Relaxed structures: P4/nmm PaAs2(001) on Im-3m Ta(110)

3 cells of PaAs2(001) on 6 of Ta(110), with [110] along [1-1-1]; the film is strained by +0.9% and −4.9% in the plane and +2.0% along its normal. The learned potential PET-MAD placed the film on the substrate, for up to three pairs of terminations. DFT then relaxed up to 6 Å on each side of the interface, with the rest of the substrate held and the rest of the film rigid, and the same atoms of each slab alone.

The interface (24 As, 12 Pa and 30 Ta atoms), relaxed in r2SCAN+rVV10:
66
Lattice="5.7054 0 0 -2.8527 8.0687 0 0 0 40.32" pbc="T T F"
Ta -0.95 2.687 7.287
Ta 1.902 2.687 7.287
Ta -1.901 5.377 7.287
Ta 0.951 5.377 7.287
Ta -2.852 8.066 7.287
Ta 0.001 8.066 7.287
Ta 0.951 1.344 9.493
Ta 3.804 1.344 9.493
Ta 0 4.034 9.493
Ta 2.853 4.034 9.493
Ta -0.951 6.723 9.493
Ta 1.902 6.723 9.493
Ta 0 0 11.857
Ta 2.853 0 11.857
Ta -0.951 2.69 11.857
Ta 1.902 2.69 11.857
Ta -1.902 5.379 11.857
Ta 0.951 5.379 11.857
Ta 0.933 1.332 14.149
Ta 3.788 1.374 14.159
Ta 0 4.033 14.229
Ta 2.853 4.033 14.166
Ta -0.933 6.735 14.15
Ta 1.918 6.692 14.158
Ta 2.882 0.004 16.415
Ta 2.819 8.059 16.411
Ta 1.772 2.613 16.505
Ta -1.769 5.45 16.507
Ta 4.625 2.712 16.563
Ta 1.083 5.35 16.562
As 2.856 4.029 18.438
As 0.169 1.421 18.549
As -0.158 6.637 18.553
Pa 2.965 1.331 19.452
Pa 0.004 4.029 19.522
Pa 2.752 6.728 19.452
As 1.467 2.663 21.71
As 4.275 2.676 21.729
As -1.455 5.393 21.712
As 1.44 5.376 21.729
As -1.423 8.058 21.703
As 1.432 8.062 21.735
Pa 0.006 1.342 23.995
Pa 2.859 4.031 23.995
Pa 0.006 6.721 23.995
As 2.861 1.343 24.748
As 0.008 4.032 24.748
As 2.861 6.722 24.748
As 0.007 1.342 26.954
As 2.86 4.031 26.954
As 0.007 6.721 26.954
Pa 2.86 1.34 27.705
Pa 0.007 4.03 27.705
Pa 2.86 6.719 27.705
As 1.425 2.671 29.999
As 4.282 2.678 29.998
As -1.428 5.361 29.999
As 1.43 5.367 29.998
As -1.423 8.057 29.998
As 1.425 8.05 29.999
Pa 0.004 1.339 32.28
Pa 2.857 4.029 32.28
Pa 0.004 6.719 32.28
As 2.858 1.339 33.102
As 0.006 4.028 33.102
As 2.858 6.718 33.102

The strained slab of P4/nmm PaAs2(001) alone (24 As and 12 Pa atoms), relaxed in r2SCAN+rVV10:
36
Lattice="5.7054 0 0 -2.8527 8.0687 0 0 0 28" pbc="T T F"
As 0.009 1.334 6.773
As 2.862 4.023 6.774
As 0.01 6.713 6.773
Pa 2.862 1.334 7.628
Pa 0.009 4.023 7.628
Pa 2.862 6.713 7.628
As 1.435 2.681 9.861
As 4.292 2.683 9.865
As -1.417 5.37 9.861
As 1.438 5.372 9.865
As -1.414 8.062 9.865
As 1.436 8.059 9.861
Pa 0.01 1.335 12.145
Pa 2.863 4.025 12.145
Pa 0.01 6.715 12.145
As 2.865 1.337 12.898
As 0.012 4.026 12.898
As 2.865 6.716 12.898
As 0.012 1.335 15.104
As 2.864 4.025 15.104
As 0.012 6.715 15.104
Pa 2.864 1.334 15.855
Pa 0.011 4.023 15.855
Pa 2.864 6.713 15.855
As 1.429 2.665 18.148
As 4.287 2.671 18.147
As -1.424 5.354 18.148
As 1.434 5.361 18.147
As 1.429 8.044 18.148
As -1.419 8.05 18.147
Pa 0.009 1.333 20.43
Pa 2.861 4.023 20.43
Pa 0.009 6.712 20.43
As 2.862 1.333 21.252
As 0.01 4.022 21.252
As 2.862 6.712 21.252
